Relaxed structures: Ca2Co2SiN

Biaxial strain was applied to Ca2Co2SiN in the (010) plane. Positive strain is tensile. Indices refer to the conventional cell of the ordered crystal (Immm). The atoms and the rest of the lattice relaxed, so that the only stress is the imposed one.

Ca2Co2SiN (Immm), -0.5% biaxial strain in the (010) plane, relaxed in r2SCAN (VASP):
{"group": "Immm", "cell": {"a": 3.713, "b": 6.033, "c": 8.756}, "sites": [["Ca", "4i", 0, 0, 0.3121], ["Co", "4g", 0, 0.2105, 0], ["N", "2d", 0, 0.5, 0], ["Si", "2b", 0, 0.5, 0.5]]}

Ca2Co2SiN (Immm), -0.5% biaxial strain in the (010) plane, relaxed in PBEsol (VASP):
{"group": "Immm", "cell": {"a": 3.699, "b": 6.011, "c": 8.662}, "sites": [["Ca", "4i", 0, 0, 0.3115], ["Co", "4g", 0, 0.2111, 0], ["N", "2d", 0, 0.5, 0], ["Si", "2b", 0, 0.5, 0.5]]}

Ca2Co2SiN (Immm), -1% biaxial strain in the (010) plane, relaxed in r2SCAN (VASP):
{"group": "Immm", "cell": {"a": 3.694, "b": 6.047, "c": 8.712}, "sites": [["Ca", "4i", 0, 0, 0.3115], ["Co", "4g", 0, 0.2108, 0], ["N", "2d", 0, 0.5, 0], ["Si", "2b", 0, 0.5, 0.5]]}

Ca2Co2SiN (Immm), -1% biaxial strain in the (010) plane, relaxed in PBEsol (VASP):
{"group": "Immm", "cell": {"a": 3.68, "b": 6.024, "c": 8.618}, "sites": [["Ca", "4i", 0, 0, 0.3109], ["Co", "4g", 0, 0.2115, 0], ["N", "2d", 0, 0.5, 0], ["Si", "2b", 0, 0.5, 0.5]]}

Ca2Co2SiN (Immm), -1.5% biaxial strain in the (010) plane, relaxed in r2SCAN (VASP):
{"group": "Immm", "cell": {"a": 3.675, "b": 6.062, "c": 8.668}, "sites": [["Ca", "4i", 0, 0, 0.3108], ["Co", "4g", 0, 0.2111, 0], ["N", "2d", 0, 0.5, 0], ["Si", "2b", 0, 0.5, 0.5]]}

Ca2Co2SiN (Immm), -1.5% biaxial strain in the (010) plane, relaxed in PBEsol (VASP):
{"group": "Immm", "cell": {"a": 3.662, "b": 6.038, "c": 8.575}, "sites": [["Ca", "4i", 0, 0, 0.3103], ["Co", "4g", 0, 0.2118, 0], ["N", "2d", 0, 0.5, 0], ["Si", "2b", 0, 0.5, 0.5]]}

Ca2Co2SiN (Immm), -1.5% biaxial strain in the (010) plane, other dimensions held, relaxed in r2SCAN (VASP):
{"group": "Immm", "cell": {"a": 3.675, "b": 6.02, "c": 8.668}, "sites": [["Ca", "4i", 0, 0, 0.311], ["Co", "4g", 0, 0.2105, 0], ["N", "2d", 0, 0.5, 0], ["Si", "2b", 0, 0.5, 0.5]]}

Ca2Co2SiN (Immm), -1.5% biaxial strain in the (010) plane, other dimensions held, relaxed in PBEsol (VASP):
{"group": "Immm", "cell": {"a": 3.662, "b": 5.997, "c": 8.575}, "sites": [["Ca", "4i", 0, 0, 0.3104], ["Co", "4g", 0, 0.2112, 0], ["N", "2d", 0, 0.5, 0], ["Si", "2b", 0, 0.5, 0.5]]}
